Relaxed surfaces of Co6AlSi (P4/mmm)

Miller indices refer to the conventional cell with roughly a = 4.0 Å, c = 5.6 Å. A slab's termination, or an adsorbate's site, needn't be the most stable one. Unless it was free, the lattice is the bulk crystal's, which may come from another functional.

A (101) slab (4 Al, 24 Co and 4 Si atoms, net moment 37.7 μB), relaxed in r2SCAN with the first 12 atoms held:
32
Lattice="3.954 0 0 0 6.8666 0 0 0 26.1687" pbc="T T F"
Co 0 2.313 11.077
Co 1.977 5.746 11.077
Co 0 0.064 11.911
Co 1.977 3.423 11.859
Si 1.977 1.174 12.693
Al 0 4.608 12.693
Co 0 2.285 13.475
Co 1.977 5.792 13.528
Co 0 0.036 14.31
Co 1.977 3.469 14.31
Co 1.977 1.146 15.092
Co 0 4.654 15.144
Co 0 0.048 7.121
Co 1.977 3.408 7.238
Co 1.977 1.12 7.943
Co 0 4.633 7.859
Co 0 2.358 8.542
Co 1.977 5.687 8.538
Al 0 0.015 9.497
Si 1.977 3.457 9.542
Co 1.977 1.202 10.331
Co 0 4.556 10.255
Al 0 2.317 15.944
Si 1.977 5.79 15.896
Co 1.977 3.538 16.655
Co 0 6.863 16.674
Co 1.977 1.244 17.697
Co 0 4.627 17.694
Co 1.977 5.727 18.218
Co 0 2.397 18.367
Si 1.977 3.486 18.942
Al 0 0.053 19.049
